Relaxed point defects in RbNa2Bi (Pmmn)

Each is one defect in a periodic cell, named by the atoms that it adds and removes. Nearby atoms may have rearranged, and its site needn't be the most stable one. Unless it was free, the lattice is the bulk crystal's, which may come from another functional.

One interstitial Ga atom (Bi12GaNa24Rb12, charge +3), relaxed in r2SCAN+rVV10:
49
Lattice="0 7.4061 -7.3487 0 -7.4061 -7.3487 -16.3963 0 0" pbc="T T T"
Bi -9.595 -1.82 -12.666
Bi -4.088 -1.821 -12.66
Bi -15.049 -1.522 -12.063
Na -6.835 -0.198 -11.977
Na -12.206 -0.13 -11.929
Na -1.497 -0.126 -11.935
Ga -15.069 0.846 -10.643
Na -9.502 -4.067 -10.355
Na -4.181 -4.057 -10.331
Na -15.056 3.878 -10.26
Na -4.22 0.148 -10.186
Na -9.489 0.175 -10.218
Na -4.135 3.449 -10.245
Na -9.55 3.474 -10.232
Na -15.037 -3.938 -9.928
Bi -12.692 1.839 -9.496
Bi -1.03 1.832 -9.491
Bi -6.848 1.818 -9.419
Rb -11.897 -2.078 -8.221
Rb -1.725 -2.043 -8.228
Na -14.962 -0.579 -8.245
Rb -6.85 -1.983 -8.125
Rb -6.839 5.548 -8.116
Rb -12.235 5.682 -8.078
Rb -1.465 5.676 -8.078
Rb -15.021 -5.571 -6.864
Rb -9.473 -5.606 -6.877
Rb -4.21 -5.61 -6.881
Rb -9.539 1.807 -6.629
Rb -4.154 1.806 -6.623
Rb -15.063 2.316 -6.407
Bi -15.044 -1.878 -5.548
Bi -9.582 -1.987 -5.335
Bi -4.098 -1.995 -5.348
Na -1.362 -3.538 -4.76
Na -12.293 -0.273 -4.78
Na -1.39 -0.287 -4.759
Na -12.34 -3.516 -4.746
Na -6.836 -0.339 -4.69
Na -6.834 3.948 -4.677
Na -6.839 -3.578 -4.608
Na -12.24 4.031 -4.486
Na -1.459 4.028 -4.473
Na -15.034 0.263 -3.115
Na -4.121 0.105 -2.957
Na -9.565 0.102 -2.94
Bi -12.315 1.772 -2.312
Bi -6.841 1.763 -2.326
Bi -1.362 1.77 -2.297

One interstitial Ga atom (Bi12GaNa24Rb12, charge +1), loosely relaxed in r2SCAN+rVV10:
49
Lattice="0 7.4061 -7.3487 0 -7.4061 -7.3487 -16.3963 0 0" pbc="T T T"
Bi -14.994 -1.846 -12.769
Bi -9.536 -1.85 -12.636
Bi -4.044 -1.854 -12.637
Na -12.297 -0.224 -11.942
Na -6.782 -0.247 -11.926
Na -1.3 -0.227 -11.94
Na -9.483 -4.021 -10.302
Na -4.093 -4.014 -10.289
Na -9.492 0.327 -10.314
Na -4.095 0.328 -10.31
Na -14.989 0.005 -10.064
Na -14.979 -3.646 -10.045
Na -9.505 3.534 -10.034
Na -4.08 3.528 -10.044
Na -14.978 3.32 -9.934
Bi -12.25 1.808 -9.433
Bi -6.792 1.833 -9.445
Bi -1.326 1.807 -9.433
Rb -11.621 -1.831 -8.238
Rb -1.943 -1.839 -8.226
Rb -12.239 5.572 -8.072
Rb -1.342 5.568 -8.07
Rb -6.791 -1.845 -8.021
Rb -6.787 5.553 -8.027
Ga -14.979 -1.827 -7.441
Rb -9.483 -5.535 -6.664
Rb -4.099 -5.536 -6.66
Rb -9.483 1.844 -6.676
Rb -4.095 1.844 -6.675
Rb -14.986 -5.582 -6.595
Rb -14.99 1.896 -6.604
Bi -9.509 -1.839 -5.146
Bi -4.067 -1.84 -5.147
Bi -14.992 -1.831 -4.853
Na -12.293 3.932 -4.596
Na -6.786 3.938 -4.571
Na -1.299 3.927 -4.588
Na -1.415 -3.552 -4.544
Na -12.171 -3.54 -4.541
Na -6.79 -3.487 -4.5
Na -6.778 -0.199 -4.495
Na -12.161 -0.138 -4.518
Na -1.419 -0.143 -4.514
Na -9.497 0.184 -2.681
Na -4.085 0.188 -2.677
Na -14.978 0.454 -2.615
Bi -12.244 1.927 -2.067
Bi -6.791 1.876 -2.079
Bi -1.327 1.921 -2.065

One interstitial Ga atom (Bi12GaNa24Rb12, charge -1, atomic moments summing to 0.8 μB), relaxed in r2SCAN+rVV10:
49
Lattice="0 7.4061 -7.3487 0 -7.4061 -7.3487 -16.3963 0 0" pbc="T T T"
Bi -15.098 -1.792 -12.604
Bi -9.485 -1.818 -12.556
Bi -4.099 -1.826 -12.587
Na -12.27 0.094 -12.186
Na -1.388 -0.287 -11.75
Na -6.795 -0.318 -11.724
Na -15.062 -3.894 -10.178
Na -4.104 -3.898 -10.159
Na -9.548 -3.928 -10.134
Na -14.963 0.202 -10.118
Na -9.632 0.185 -10.087
Na -4.098 0.232 -10.089
Na -4.103 3.449 -10.063
Na -14.965 3.491 -10.062
Na -9.635 3.465 -10.088
Bi -12.3 1.826 -9.321
Bi -6.847 1.829 -9.339
Bi -1.357 1.836 -9.338
Rb -12.316 -2.011 -8.099
Rb -12.286 5.662 -8.131
Rb -6.85 -1.884 -7.971
Rb -1.36 -1.868 -7.975
Rb -6.856 5.566 -7.995
Rb -1.365 5.584 -8.007
Ga -12.245 -5.596 -7.4
Rb -4.102 -5.55 -6.643
Rb -4.109 1.84 -6.597
Rb -15.538 -5.532 -6.475
Rb -14.915 1.839 -6.523
Rb -9.685 1.831 -6.516
Rb -9 -5.566 -6.423
Bi -15.111 -1.905 -5.182
Bi -9.505 -1.909 -5.181
Bi -4.104 -1.881 -5.197
Na -12.308 -3.829 -4.831
Na -12.304 -0.554 -4.704
Na -12.294 4.251 -4.745
Na -6.841 -0.189 -4.569
Na -1.362 -0.173 -4.587
Na -6.844 3.869 -4.597
Na -1.371 3.889 -4.613
Na -6.81 -3.423 -4.359
Na -1.401 -3.417 -4.36
Bi -12.33 1.872 -2.86
Na -15.061 0.225 -2.777
Na -4.101 0.208 -2.783
Na -9.582 0.221 -2.75
Bi -6.787 1.85 -2.139
Bi -1.419 1.875 -2.149

One interstitial Ga atom (Bi12GaNa24Rb12, charge -3), relaxed in r2SCAN+rVV10:
49
Lattice="0 7.4061 -7.3487 0 -7.4061 -7.3487 -16.3963 0 0" pbc="T T T"
Bi -15.122 -1.648 -12.775
Bi -4.119 -1.748 -12.609
Bi -9.488 -1.805 -12.442
Na -12.182 0.207 -12.295
Na -1.372 -0.152 -11.801
Na -6.802 -0.311 -11.592
Na -15.193 -3.766 -10.351
Na -4.102 -3.816 -10.156
Na -14.942 0.177 -10.155
Na -9.615 -3.944 -10.055
Na -14.974 3.458 -10.054
Na -4.059 0.228 -10.026
Na -9.632 3.45 -10.01
Na -9.644 0.103 -9.923
Na -4.099 3.487 -9.931
Bi -12.301 1.774 -9.339
Bi -6.842 1.837 -9.225
Bi -1.352 1.84 -9.248
Rb -12.312 5.433 -8.158
Rb -12.359 -2.099 -8.113
Rb -1.391 5.634 -8.086
Rb -1.353 -1.863 -7.99
Rb -6.953 5.606 -7.969
Rb -6.869 -1.901 -7.929
Ga -11.79 -5.96 -7.744
Rb -15.27 -5.464 -6.751
Rb -4.098 -5.526 -6.669
Rb -14.84 1.823 -6.485
Rb -4.133 1.817 -6.496
Rb -9.802 1.835 -6.387
Rb -8.846 -5.582 -6.341
Bi -15.102 -1.971 -5.196
Bi -4.113 -1.926 -5.153
Bi -9.519 -1.955 -5.145
Na -12.254 -3.889 -4.893
Na -1.421 3.952 -4.756
Na -12.302 -0.618 -4.657
Na -12.357 4.523 -4.657
Na -1.377 -0.209 -4.616
Na -6.846 3.884 -4.592
Na -6.92 -0.209 -4.506
Na -1.394 -3.526 -4.388
Na -6.787 -3.439 -4.263
Bi -12.517 2.012 -3.071
Na -15.078 0.188 -2.809
Na -4.117 0.212 -2.774
Na -9.73 0.186 -2.542
Bi -6.796 1.88 -2.153
Bi -1.425 1.925 -2.249

One interstitial Ga atom (Bi12GaNa24Rb12, atomic moments summing to 0.4 μB), relaxed in r2SCAN+rVV10:
49
Lattice="0 7.4061 -7.3487 0 -7.4061 -7.3487 -16.3963 0 0" pbc="T T T"
Bi -15.086 -1.817 -12.613
Bi -9.516 -1.811 -12.614
Bi -4.103 -1.842 -12.58
Na -12.298 0.045 -12.139
Na -6.804 -0.32 -11.735
Na -1.395 -0.322 -11.733
Na -15.081 -3.877 -10.17
Na -9.514 -3.879 -10.176
Na -4.101 -3.904 -10.145
Na -14.971 0.179 -10.104
Na -9.628 0.187 -10.105
Na -4.101 0.237 -10.102
Na -4.1 3.449 -10.087
Na -14.972 3.458 -10.096
Na -9.624 3.484 -10.073
Bi -6.854 1.835 -9.374
Bi -1.349 1.832 -9.368
Bi -12.297 1.821 -9.336
Rb -12.3 -1.95 -8.087
Rb -12.307 5.603 -8.127
Rb -6.819 -1.857 -7.966
Rb -1.387 -1.867 -7.974
Rb -6.817 5.567 -7.997
Rb -1.389 5.563 -8.002
Ga -12.28 -5.597 -7.332
Rb -4.101 -5.546 -6.62
Rb -14.959 1.833 -6.579
Rb -9.638 1.833 -6.575
Rb -4.106 1.842 -6.628
Rb -15.529 -5.553 -6.468
Rb -9.048 -5.54 -6.438
Bi -15.084 -1.906 -5.216
Bi -9.516 -1.891 -5.201
Bi -4.104 -1.859 -5.194
Na -12.3 -3.779 -4.771
Na -12.298 -0.509 -4.702
Na -12.299 4.219 -4.711
Na -6.835 -0.162 -4.584
Na -1.369 -0.18 -4.596
Na -6.831 3.88 -4.609
Na -1.384 3.876 -4.62
Na -6.805 -3.385 -4.354
Na -1.401 -3.407 -4.365
Na -15.08 0.171 -2.78
Na -9.521 0.175 -2.76
Na -4.101 0.218 -2.781
Bi -12.305 1.865 -2.673
Bi -6.817 1.869 -2.123
Bi -1.385 1.863 -2.138

One interstitial Ga atom (Bi12GaNa24Rb12, charge +2, atomic moments summing to 0.5 μB), relaxed in r2SCAN+rVV10:
49
Lattice="0 7.4061 -7.3487 0 -7.4061 -7.3487 -16.3963 0 0" pbc="T T T"
Bi -9.598 -1.803 -12.626
Bi -4.087 -1.806 -12.624
Bi -15.045 -1.592 -12.098
Na -6.84 -0.205 -11.922
Na -12.251 -0.135 -11.857
Na -1.442 -0.129 -11.868
Ga -15.059 1.049 -10.926
Na -9.512 -4.067 -10.355
Na -4.166 -4.045 -10.311
Na -15.04 3.866 -10.26
Na -9.519 0.2 -10.162
Na -4.172 0.178 -10.151
Na -9.589 3.447 -10.225
Na -4.099 3.436 -10.225
Na -15.034 -3.941 -9.959
Bi -12.604 1.832 -9.383
Bi -6.844 1.824 -9.396
Bi -1.093 1.831 -9.383
Na -15.02 -0.461 -8.445
Rb -11.956 -2.064 -8.208
Rb -1.709 -2.046 -8.208
Rb -6.85 -1.983 -8.125
Rb -6.843 5.548 -8.109
Rb -12.251 5.658 -8.039
Rb -1.445 5.655 -8.039
Rb -15.031 -5.581 -6.944
Rb -9.5 -5.62 -6.866
Rb -4.194 -5.619 -6.867
Rb -9.571 1.822 -6.638
Rb -4.123 1.818 -6.63
Rb -15.054 2.294 -6.45
Bi -15.036 -1.85 -5.626
Bi -9.582 -2.006 -5.339
Bi -4.1 -2.01 -5.343
Na -12.296 -0.276 -4.803
Na -1.376 -0.29 -4.799
Na -12.363 -3.551 -4.681
Na -1.315 -3.569 -4.713
Na -6.839 -0.338 -4.713
Na -6.833 3.946 -4.679
Na -6.841 -3.569 -4.565
Na -12.273 3.996 -4.512
Na -1.426 4.002 -4.495
Na -15.036 0.243 -3.132
Na -9.575 0.098 -2.964
Na -4.112 0.099 -2.964
Bi -12.304 1.749 -2.31
Bi -1.377 1.746 -2.3
Bi -6.843 1.757 -2.327
